Crystal record: Sr3PbSb2O (I4mm)

This crystal was built from Sr4Sb2O (I4mm; itself a constructed crystal) by replacing 25% of the Sr by Pb in an ordered pattern.

Method
VASP relaxed the cell in r2SCAN, with PBE PAW potentials (O, Sr_sv, Sb, Pb_d), a 520 eV cutoff, Gaussian smearing of 0.1 eV. That geometry also served for the hybrid HSE06 (VASP). A copy was also relaxed with PBEsol (VASP) and the machine-learned potential SevenNet-0.

Computing times, on virtual CPUs of a shared AMD EPYC server
Method | k-points | One run
r2SCAN (VASP) | 8×8×8 | 5.8 min on 2 CPUs
PBEsol (VASP) | 8×8×8 | 3.4 min on 1 CPU
LAK (VASP) | 8×8×8 | 7.5 min on 2 CPUs
HSE06 (VASP) | 4×4×4 | 9.9 min on 16 CPUs
SevenNet-0 | n/a | under 1 s on 1 CPU
One run is the wall time to compute the 7-atom cell from scratch, at fixed geometry with those k-points, plus any analysis of its bands, orbitals and charges, which differs between methods.

Spin-orbit coupling is left out of the properties listed below, though the crystal holds Pb and Sb.

Properties
Band gap (eV): r2SCAN gives 1.06, HSE06 gives 1.17, PBEsol gives 0.73
Formation energy (eV/atom): r2SCAN gives −1.512, PBEsol gives −1.343, SevenNet-0 gives −1.325
Volume per atom (Å³): r2SCAN gives 29.92, PBEsol gives 28.88, SevenNet-0 gives 30.46
Harmonic-mean hole mass (m_e): r2SCAN gives 0.23, PBEsol gives 0.20

In r2SCAN the gap is indirect; the valence edge is mainly Sb p; the conduction edge is mainly Sr d and Pb p.

Stability
At 0 K, SevenNet-0 finds it unstable, with imaginary vibration at the zone centre (down to 42i cm⁻¹). Its r2SCAN energy of mixing from Sr4Sb2O and Pb4Sb2O in the I4mm structure is −65 meV/atom.

Structure
{"space_group": "I4mm (No. 107)", "abc_angstrom": [4.952, 4.952, 17.079], "angles": [90, 90, 90], "sites": [["O", "2a", 0, 0, 0.8133], ["Pb", "2a", 0, 0, 0.0178], ["Sr", "2a", 0, 0, 0.6688], ["Sr", "4b", 0, 0.5, 0.3388], ["Sb", "2a", 0, 0, 0.4758], ["Sb", "2a", 0, 0, 0.1941]]}